Relaxed surfaces of ZnSnAs2 (I-42d)

Miller indices refer to the conventional cell with roughly a = 5.9 Å, c = 11.7 Å. A slab's termination, or an adsorbate's site, needn't be the most stable one. Unless it was free, the lattice is the bulk crystal's, which may come from another functional.

A (211) slab (20 As, 10 Sn and 10 Zn atoms), relaxed in r2SCAN+rVV10 with the first 15 atoms held:
40
Lattice="7.1118 0 0 0.0185 10.8554 0 0 0 26.7277" pbc="T T F"
As 2.429 2.229 11.307
Sn 3.574 8.532 11.57
As 1.155 9.34 11.994
Sn 2.383 4.655 12.202
As 7.075 5.53 12.465
Zn 1.191 0.779 12.835
As 5.985 1.521 13.044
Zn 0.018 7.757 13.468
As 4.812 8.434 13.838
Sn 5.939 3.881 14.101
As 3.519 4.689 14.525
Sn 4.747 0.004 14.734
As 2.328 0.879 14.996
Zn 3.574 6.983 15.366
As 1.256 7.725 15.575
Sn 5.008 4.134 7.128
As 2.364 3.976 7.193
As 1.046 0.024 7.723
As 6.941 6.87 8.383
Zn 3.179 10.385 8.505
Zn 1.976 5.873 8.674
Sn 1.25 2.398 8.941
As 5.892 3.122 9.403
Sn 0.145 9.149 9.534
As 4.89 10.213 10.063
Zn 6.068 5.468 10.193
As 3.658 6.165 10.466
Zn 4.749 1.66 10.93
Zn 2.509 3.077 16.115
As 0.118 3.729 16.444
Sn 1.213 10.035 16.75
As 5.812 0.104 17.158
Sn 0.174 6.202 17.307
As 4.883 7.108 17.492
Zn 5.461 2.531 17.558
Zn 4.315 9.346 18.164
As 3.312 2.928 18.513
Sn 3.372 5.452 18.675
As 2.129 9.388 19.179
As 1.444 7.025 19.543

A (110) slab (12 As, 6 Sn and 6 Zn atoms), relaxed in r2SCAN+rVV10:
24
Lattice="7.1118 0 0 -2.3829 6.7007 0 0 0 24.7067" pbc="T T F"
As 3.518 2.649 6.847
As -1.305 5.846 6.965
Sn 3.338 0.25 7.595
Zn 5.615 3.496 7.668
Zn 2.522 3.212 9.053
As 0.141 2.562 9.185
Sn -2.337 6.656 9.228
As 2.364 5.665 9.339
As 3.581 2.394 11.148
Zn 1.242 6.65 11.331
Sn -1.091 3.298 11.375
As -1.082 5.907 11.412
Sn 2.465 3.298 13.331
As 2.474 5.907 13.295
Zn -2.314 6.65 13.376
As 0.025 2.394 13.559
As -1.192 5.665 15.368
As 3.697 2.562 15.522
Sn 1.219 6.656 15.478
Zn -1.033 3.212 15.653
Zn 2.059 3.496 17.039
Sn 6.894 0.25 17.111
As 2.251 5.846 17.742
As -0.037 2.649 17.86

A (100) slab (16 As, 8 Sn and 8 Zn atoms), relaxed in r2SCAN+rVV10:
32
Lattice="5.7992 0 0 0 11.6211 0 0 0 26.1259" pbc="T T F"
As 2.249 1.853 7.12
As 3.95 3.671 7.113
Sn 3.376 11.485 8.641
Sn 0.145 2.748 8.666
Zn 3.264 5.26 8.807
Zn 5.193 9.462 9.075
As 4.26 7.302 9.831
As 1.39 10.391 10.059
As 1.492 4.413 10.17
As 4.47 1.451 10.399
Zn 2.941 2.958 11.542
Sn 2.782 8.746 11.53
Sn 5.71 5.905 11.573
Zn 0.083 0.027 11.71
As 1.538 1.515 12.957
As 4.478 10.161 13.037
As 4.22 4.35 13.089
As 1.361 7.326 13.169
Zn 2.816 5.838 14.416
Sn 2.988 0.094 14.553
Sn 0.118 2.935 14.596
Zn 5.758 8.768 14.584
As 4.228 7.261 15.727
As 1.408 10.224 15.956
As 1.509 4.58 16.067
As 4.439 1.491 16.295
Zn 3.505 3.651 17.051
Zn 5.435 11.071 17.319
Sn 5.323 5.675 17.484
Sn 2.755 8.559 17.46
As 0.651 7.663 19.006
As 4.748 9.482 19.013

A (101) slab (12 As, 6 Sn and 6 Zn atoms), relaxed in r2SCAN+rVV10 with the first 10 atoms held:
24
Lattice="5.7992 0 0 -2.8996 6.4938 0 0 0 29.1984" pbc="T T F"
Zn 2.9 3.904 11.68
As 1.574 1.957 12.329
Zn 2.9 0.01 12.978
As -1.45 4.612 13.516
Sn 0 2.61 14.275
As 4.226 0.663 14.924
Sn 2.9 5.209 15.572
As 1.45 3.207 16.331
Zn 2.9 1.315 16.869
As -1.326 5.862 17.518
As 2.108 5.479 7.071
As 1.083 0.455 8.035
Zn 2.754 3.385 8.022
Sn 0.116 5.291 8.929
As -1.428 3.236 9.738
Sn 0.048 1.167 10.361
As 1.385 5.768 11.15
Zn -0.067 3.849 18.184
As 4.208 2.049 18.784
Sn -0.015 0.109 19.49
As 1.467 4.431 20.016
Sn 3.152 2.674 21.223
Zn -0.152 5.606 21.213
As 1.21 0.775 21.715

A (110) slab (20 As, 10 Sn and 10 Zn atoms), relaxed in r2SCAN+rVV10 with the first 16 atoms held:
40
Lattice="7.1118 0 0 -2.3829 6.7007 0 0 0 32.908" pbc="T T F"
As 2.41 5.935 13.291
Zn 0 0 13.378
Sn 2.364 3.35 13.378
As -0.055 2.441 13.466
As -1.247 5.792 15.341
Sn 3.556 0 15.429
Zn -1.191 3.35 15.429
As 3.602 2.584 15.516
As 0.046 2.584 17.392
Sn 0 0 17.479
Zn 2.364 3.35 17.479
As 2.309 5.792 17.567
As 3.501 2.441 19.442
Zn 3.556 0 19.53
Sn -1.191 3.35 19.53
As -1.146 5.935 19.617
As 3.422 2.709 6.856
As -1.381 5.912 6.939
Sn 3.264 0.305 7.585
Zn 5.531 3.562 7.629
As 0.055 2.623 9.137
Zn 2.44 3.262 9.074
Sn 7.078 0.018 9.203
As 2.286 5.723 9.338
As 3.485 2.451 11.181
Zn 3.545 0 11.328
Sn -1.185 3.367 11.311
As -1.17 5.97 11.392
As 2.386 5.97 21.516
Zn 7.101 0 21.58
Sn 2.371 3.367 21.597
As -0.071 2.451 21.727
As -1.27 5.723 23.57
Sn 3.522 0.018 23.705
As 3.611 2.623 23.771
Zn -1.116 3.262 23.834
Sn 6.82 0.305 25.323
Zn 1.975 3.562 25.279
As 2.175 5.912 25.969
As -0.134 2.709 26.052
